Relaxed point defects in CaSiO3 (P-1)

Each is one defect in a periodic cell, named by the atoms that it adds and removes. Nearby atoms may have rearranged, and its site needn't be the most stable one. Unless it was free, the lattice is the bulk crystal's, which may come from another functional.

One interstitial O atom (Ca6O19Si6), relaxed in r2SCAN with the lattice free:
31
Lattice="0.7886 0.1508 -7.0201 1.6932 -7.1111 -0.045 -8.0087 -0.0285 0.1551" pbc="T T T"
Si -3.61 -1.813 -6.617
O -4.277 -3.322 -6.383
O -4.891 -0.76 -6.39
O -1.328 -5.006 -5.754
O -2.417 -1.526 -5.582
O -4.259 -5.715 -5.424
Ca -0.299 -2.857 -5.364
O 0.683 -0.819 -5.365
O 1.518 -4.259 -5.308
Ca 0.647 -6.404 -5.116
Si -4.905 -4.223 -5.146
Si -5.855 -0.231 -5.149
O -4.216 -3.715 -3.774
O -5.022 -0.424 -3.779
Ca -2.408 -5.272 -3.703
O -1.291 -3.245 -3.279
Ca -3.174 -1.743 -3.327
O -0.563 -6.611 -3.135
O -5.793 -6.165 -2.795
Si -0.579 -2.802 -1.903
O -7.009 -2.688 -1.802
Si 0.165 -6.864 -1.741
Ca -5.193 -4.09 -1.717
Ca -6.053 -0.524 -1.707
O 1.621 -6.06 -1.572
O -1.229 -1.324 -1.528
O -3.107 -5.472 -1.362
O -4.168 -1.927 -1.193
O -1.153 -3.753 -0.677
O -0.704 -6.348 -0.476
Si -1.916 -5.195 -0.325
